Relaxed structures: F-43m ZnS(110) on Fm-3m CaF2(110)

3 cells of ZnS(110) on 3 of CaF2(110), with [1-1-2] along [1-1-2]; the film is strained by +1.1% and +1.1% in the plane and −0.7% along its normal. The learned potential PET-MAD placed the film on the substrate, for up to three pairs of terminations. DFT then relaxed up to 6 Å on each side of the interface, with the rest of the substrate held and the rest of the film rigid, and the same atoms of each slab alone.

The interface (30 Ca, 60 F, 30 S and 30 Zn atoms), relaxed in r2SCAN+rVV10:
150
Lattice="3.8374 5.4269 0 -7.6747 5.4269 0 0 0 50.4" pbc="T T F"
F 0.003 1.426 6.718
F -3.834 4 6.726
F 0.003 4 6.726
F -3.835 6.853 6.718
F 0.003 6.853 6.718
F -3.834 9.427 6.726
Ca -1.916 2.713 6.905
Ca -5.753 8.14 6.905
Ca -1.916 8.14 6.905
Ca -7.673 5.427 8.577
Ca -3.836 5.427 8.577
Ca 0.001 5.427 8.577
F -5.754 4.078 8.682
F -1.916 4.078 8.682
F 1.921 4.078 8.682
F -5.754 6.775 8.68
F -1.917 6.775 8.68
F 1.921 6.775 8.68
F 0.001 1.355 10.563
Ca -1.918 2.713 10.599
Ca 1.919 2.713 10.599
F -3.836 4.071 10.564
F 0.001 4.071 10.564
F -3.836 6.782 10.563
F 0.001 6.782 10.563
Ca -1.918 8.14 10.599
F -3.836 9.498 10.564
Ca 0 0 12.493
F -1.919 1.357 12.493
F -5.756 4.07 12.493
F -1.919 4.07 12.493
F 1.919 4.07 12.493
Ca -3.837 5.427 12.493
Ca 0 5.427 12.493
F -5.756 6.784 12.493
F -1.919 6.784 12.493
F 0 1.357 14.412
Ca -1.919 2.713 14.412
Ca 1.919 2.713 14.412
F -3.837 4.07 14.412
F 0 4.07 14.412
F -3.837 6.784 14.412
F 0 6.784 14.412
Ca -1.919 8.14 14.412
F -3.837 9.497 14.412
Ca 0 0 16.331
F -1.919 1.357 16.331
F -5.756 4.07 16.331
F -1.919 4.07 16.331
F 1.919 4.07 16.331
Ca -3.837 5.427 16.331
Ca 0 5.427 16.331
F -5.756 6.784 16.331
F -1.919 6.784 16.331
F 0 1.357 18.249
Ca -1.919 2.713 18.249
Ca 1.919 2.713 18.249
F -3.837 4.07 18.249
F 0 4.07 18.249
F -3.837 6.784 18.249
F 0 6.784 18.249
Ca -1.919 8.14 18.249
F -3.837 9.497 18.249
F -1.927 1.38 20.139
F -1.894 4.083 20.144
Ca -3.832 10.837 20.145
F -5.718 4.045 20.167
F 1.866 4.086 20.18
Ca -3.855 5.433 20.158
Ca 0.014 5.438 20.198
F -5.804 6.785 20.16
F -1.869 6.76 20.189
Ca -1.894 2.772 21.991
F -3.914 6.818 21.995
F -3.808 9.463 21.964
F -0.124 1.367 22.076
Ca 1.887 2.76 22.118
F -3.77 4.045 22.076
Ca -1.906 8.013 22.128
F -0.111 4.112 22.233
F 0.247 6.786 22.228
F -1.904 6.102 23.5
F 1.994 4.239 23.823
F -1.974 9.415 23.846
Ca -7.59 5.369 23.852
Ca -4.051 5.434 23.872
F -5.819 6.782 23.864
Ca 0.178 5.511 24.155
F -1.703 1.249 24.761
F -3.033 4.114 25.224
S -0.202 3.668 26.454
S -1.613 7.098 26.46
S -6.78 5.387 26.578
Zn -0.882 1.497 26.652
Zn -2.148 4.852 26.803
Zn -3.188 8.609 27.001
Zn 0.956 4.073 28.389
S 1.56 6.334 28.403
Zn -0.404 7.593 28.379
S -3.619 4.428 28.505
Zn -5.478 5.836 28.452
S -4.847 8.078 28.47
Zn -1.005 1.34 30.324
S -0.345 3.59 30.3
Zn -2.276 4.918 30.344
S -6.785 5.383 30.342
S -1.654 7.173 30.328
Zn -3.544 8.545 30.366
Zn 0.914 4.027 32.217
S -3.578 4.474 32.217
Zn -5.482 5.836 32.217
S 1.539 6.284 32.217
Zn -0.366 7.645 32.217
S -4.857 8.092 32.217
Zn -1.005 1.314 34.103
S -0.38 3.57 34.103
Zn -2.284 4.931 34.103
S -6.775 5.379 34.103
S -1.659 7.188 34.103
Zn -3.563 8.55 34.103
Zn 0.914 4.027 35.989
S -3.578 4.474 35.989
Zn -5.482 5.836 35.989
S 1.539 6.284 35.989
Zn -0.366 7.645 35.989
S -4.857 8.092 35.989
Zn -1.005 1.314 37.874
S -0.38 3.57 37.874
Zn -2.284 4.931 37.874
S -6.775 5.379 37.874
S -1.659 7.188 37.874
Zn -3.563 8.55 37.874
Zn 0.92 4.031 39.734
Zn -5.475 5.84 39.734
Zn -0.359 7.649 39.734
S -3.564 4.481 39.776
S 1.552 6.29 39.776
S -4.843 8.099 39.776
S -0.381 3.572 41.631
S -6.776 5.381 41.631
S -1.66 7.19 41.631
Zn -1.008 1.315 41.72
Zn -2.287 4.933 41.72
Zn -3.566 8.551 41.72
Zn 1.271 4.157 43.083
Zn -5.125 5.966 43.083
Zn -0.008 7.775 43.083
S -3.501 4.504 43.634
S 1.616 6.313 43.634
S -4.78 8.122 43.634

The strained slab of F-43m ZnS(110) alone (30 S and 30 Zn atoms), relaxed in r2SCAN+rVV10:
60
Lattice="3.8374 5.4269 0 -7.6747 5.4269 0 0 0 30.24" pbc="T T F"
S -0.286 3.61 6.531
S -6.684 5.419 6.531
S -1.567 7.227 6.534
Zn -0.632 1.454 7.081
Zn -1.908 5.072 7.082
Zn -3.189 8.689 7.082
Zn 0.928 4.037 8.447
Zn -5.469 5.847 8.446
Zn -0.351 7.656 8.447
S -3.563 4.486 8.538
S 1.555 6.294 8.539
S -4.841 8.103 8.539
Zn -0.981 1.328 10.433
S -0.349 3.586 10.392
Zn -2.26 4.946 10.432
S -6.745 5.396 10.391
S -1.628 7.204 10.391
Zn -3.539 8.564 10.432
Zn 0.927 4.035 12.292
S -3.564 4.483 12.292
Zn -5.469 5.844 12.292
S 1.552 6.292 12.292
Zn -0.352 7.653 12.292
S -4.843 8.101 12.292
Zn -0.992 1.322 14.178
S -0.366 3.578 14.178
Zn -2.271 4.94 14.178
S -6.762 5.387 14.178
S -1.645 7.196 14.178
Zn -3.55 8.558 14.178
Zn 0.927 4.035 16.064
S -3.564 4.483 16.064
Zn -5.469 5.844 16.064
S 1.552 6.292 16.064
Zn -0.352 7.653 16.064
S -4.843 8.101 16.064
Zn -0.992 1.322 17.95
S -0.366 3.578 17.95
Zn -2.271 4.94 17.95
S -6.762 5.387 17.95
S -1.645 7.196 17.95
Zn -3.55 8.558 17.95
Zn 0.934 4.04 19.81
Zn -5.462 5.848 19.81
Zn -0.345 7.657 19.81
S -3.551 4.489 19.852
S 1.566 6.298 19.852
S -4.83 8.107 19.852
S -0.367 3.58 21.706
S -6.763 5.389 21.706
S -1.646 7.198 21.706
Zn -0.994 1.323 21.796
Zn -2.273 4.941 21.796
Zn -3.553 8.559 21.796
Zn 1.284 4.166 23.158
Zn -5.112 5.974 23.158
Zn 0.005 7.783 23.158
S -3.487 4.513 23.71
S 1.629 6.322 23.71
S -4.766 8.13 23.71
